Relaxed structures: C2/m Al2O3(100) on R-3m LiCoO2(10-14)

2 cells of Al2O3(100) on 2 of LiCoO2(10-14), with [001] along [1-210]; the film is strained by −0.1% and −2.8% in the plane and +1.4% along its normal. The learned potential PET-MAD placed the film on the substrate, for up to three pairs of terminations. DFT then relaxed up to 6 Å on each side of the interface, with the rest of the substrate held and the rest of the film rigid, and the same atoms of each slab alone.

The interface (32 Al, 18 Co, 18 Li and 84 O atoms), relaxed in r2SCAN+rVV10:
152
Lattice="5.6061 0 0 0 5.641 0 0 0 53.76" pbc="T T F"
Li 0.001 0.209 7.297
Li 2.804 0.209 7.297
O 1.403 1.705 7.298
O 4.207 1.705 7.298
Co 0.001 2.945 7.402
Co 2.804 2.945 7.402
O 1.403 4.269 7.416
O 4.206 4.269 7.416
O 0 3.083 9.228
O 2.803 3.083 9.228
Li 1.399 1.497 9.305
Li 4.202 1.497 9.305
Co 1.402 4.366 9.335
Co 4.205 4.366 9.335
O 0.001 0.011 9.431
O 2.804 0.011 9.431
Co 0 0.104 11.339
Co 2.803 0.104 11.339
Li 0 2.925 11.339
Li 2.803 2.925 11.339
O 1.401 4.445 11.262
O 4.205 4.445 11.262
O 1.401 1.405 11.416
O 4.205 1.405 11.416
O 0 0.197 13.25
O 2.803 0.197 13.25
Co 1.401 1.497 13.327
Co 4.205 1.497 13.327
Li 1.401 4.318 13.327
Li 4.205 4.318 13.327
O 0 2.798 13.404
O 2.803 2.798 13.404
O 1.401 1.59 15.238
O 4.205 1.59 15.238
Li 0 0.07 15.315
Li 2.803 0.07 15.315
Co 0 2.89 15.315
Co 2.803 2.89 15.315
O 1.401 4.191 15.392
O 4.205 4.191 15.392
O 0 2.983 17.226
O 2.803 2.983 17.226
Li 1.401 1.462 17.303
Li 4.205 1.462 17.303
Co 1.401 4.283 17.303
Co 4.205 4.283 17.303
O 0 5.584 17.38
O 2.803 5.584 17.38
O 1.402 4.374 19.212
O 4.205 4.376 19.209
Co 0.001 0.03 19.292
Co 2.803 0.03 19.292
Li 0.001 2.854 19.294
Li 2.803 2.854 19.293
O 1.402 1.328 19.404
O 4.205 1.326 19.358
O 2.805 0.117 21.197
O 5.605 0.117 21.196
Co 1.402 1.402 21.297
Co 4.205 1.416 21.27
Li 1.402 4.241 21.321
Li 4.205 4.227 21.279
O 0.013 2.701 21.364
O 2.791 2.701 21.367
O 4.205 1.514 23.148
O 4.205 4.069 23.233
Li 2.911 5.549 23.248
Li 5.498 5.548 23.243
O 1.404 1.491 23.301
Co 2.826 2.811 23.254
Co 5.585 2.811 23.25
O 1.404 4.096 23.38
O 0.118 2.78 25.184
O 2.682 2.78 25.198
O 0.132 5.622 25.21
O 2.667 5.622 25.23
Al 1.397 1.344 25.284
Al 1.397 4.237 25.276
Al 4.207 2.792 26.109
Al 4.208 5.611 26.078
O 4.229 1.38 27.111
O 4.23 4.203 27.11
O 1.373 1.392 27.17
O 1.373 4.19 27.165
Al 1.401 2.792 28.2
Al 1.4 5.611 28.177
Al 4.13 1.379 28.975
O 2.938 2.791 29.035
Al 4.13 4.203 28.976
O 2.933 5.611 29.027
O 5.485 2.791 29.146
O 5.488 5.609 29.14
O 4.306 1.382 30.922
O 4.306 4.203 30.922
O 1.247 1.375 31.052
Al 0.052 2.786 31.1
O 1.247 4.195 31.052
Al 0.052 5.606 31.1
Al 2.791 1.37 31.875
Al 2.791 4.191 31.875
O 2.84 2.781 32.894
O 2.84 5.601 32.894
O 5.534 2.794 32.965
O 5.534 5.615 32.965
Al 5.581 1.384 33.984
Al 5.581 4.205 33.984
O 1.52 1.379 34.805
Al 2.714 2.788 34.759
O 1.52 4.199 34.805
Al 2.714 5.609 34.759
O 4.066 1.374 34.938
O 4.066 4.195 34.938
O 2.882 2.793 36.705
O 2.882 5.613 36.705
O 5.429 2.785 36.835
O 5.429 5.606 36.835
Al 4.234 1.376 36.883
Al 4.234 4.196 36.883
Al 1.366 2.78 37.658
Al 1.366 5.601 37.658
O 1.416 1.37 38.677
O 4.109 1.384 38.748
O 1.416 4.191 38.677
O 4.109 4.204 38.748
Al 4.156 2.795 39.767
Al 4.156 5.615 39.767
Al 1.289 1.378 40.543
Al 1.289 4.198 40.543
O 0.096 2.789 40.589
O 0.096 5.609 40.589
O 2.642 2.785 40.721
O 2.642 5.605 40.721
O 1.458 1.377 42.482
O 1.458 4.197 42.482
O 3.985 1.375 42.587
O 3.985 4.196 42.587
Al 2.8 2.786 42.688
Al 2.8 5.606 42.688
Al 5.531 1.375 43.385
Al 5.531 4.196 43.385
O 5.569 2.785 44.39
O 5.569 5.606 44.39
O 2.712 2.784 44.574
O 2.712 5.605 44.574
Al 2.727 1.374 45.624
Al 2.727 4.195 45.624
Al 5.54 2.786 46.211
Al 5.54 5.606 46.211
O 1.157 1.375 46.477
O 4.309 1.375 46.453
O 1.157 4.196 46.477
O 4.309 4.195 46.453

The strained slab of C2/m Al2O3(100) alone (32 Al and 48 O atoms), relaxed in r2SCAN+rVV10:
80
Lattice="5.6061 0 0 0 5.641 0 0 0 34.56" pbc="T T F"
O 0.183 2.776 6.621
O 2.642 2.776 6.645
O 0.183 5.596 6.621
O 2.642 5.596 6.645
Al 1.409 1.365 6.883
Al 1.409 4.186 6.883
Al 4.221 2.775 7.473
Al 4.221 5.596 7.473
O 4.239 1.365 8.52
O 4.239 4.186 8.52
O 1.381 1.365 8.703
O 1.381 4.186 8.703
Al 1.419 2.776 9.707
Al 1.419 5.596 9.707
Al 4.151 1.365 10.409
Al 4.151 4.186 10.409
O 2.967 2.776 10.497
O 2.967 5.596 10.497
O 5.491 2.775 10.61
O 5.491 5.595 10.61
O 4.309 1.367 12.381
O 4.309 4.188 12.381
O 1.25 1.36 12.511
O 1.25 4.18 12.511
Al 0.055 2.771 12.559
Al 0.055 5.592 12.559
Al 2.794 1.355 13.335
Al 2.794 4.176 13.335
O 2.843 2.766 14.353
O 5.537 2.779 14.425
O 2.843 5.586 14.353
O 5.537 5.6 14.425
Al 5.584 1.369 15.444
Al 5.584 4.19 15.444
Al 2.717 2.773 16.219
Al 2.717 5.594 16.219
O 1.523 1.363 16.265
O 1.523 4.184 16.265
O 4.069 1.359 16.397
O 4.069 4.18 16.397
O 2.885 2.778 18.165
O 2.885 5.598 18.165
Al 4.237 1.361 18.343
O 5.432 2.77 18.295
Al 4.237 4.181 18.343
O 5.432 5.591 18.295
Al 1.369 2.765 19.118
Al 1.369 5.586 19.118
O 1.419 1.355 20.137
O 1.419 4.176 20.137
O 4.113 1.369 20.208
O 4.113 4.189 20.208
Al 4.16 2.78 21.227
Al 4.16 5.6 21.227
Al 1.293 1.363 22.002
O 0.099 2.774 22.048
Al 1.293 4.183 22.002
O 0.099 5.594 22.048
O 2.645 2.77 22.18
O 2.645 5.59 22.18
O 1.461 1.362 23.942
O 1.461 4.182 23.942
O 3.989 1.36 24.047
O 3.989 4.181 24.047
Al 2.803 2.771 24.147
Al 2.803 5.591 24.147
Al 5.534 1.36 24.845
Al 5.534 4.181 24.845
O 5.573 2.77 25.85
O 5.573 5.591 25.85
O 2.715 2.769 26.034
O 2.715 5.59 26.034
Al 2.73 1.359 27.084
Al 2.73 4.18 27.084
Al 5.544 2.771 27.67
Al 5.544 5.591 27.67
O 1.161 1.36 27.937
O 4.312 1.36 27.913
O 1.161 4.181 27.937
O 4.312 4.18 27.913
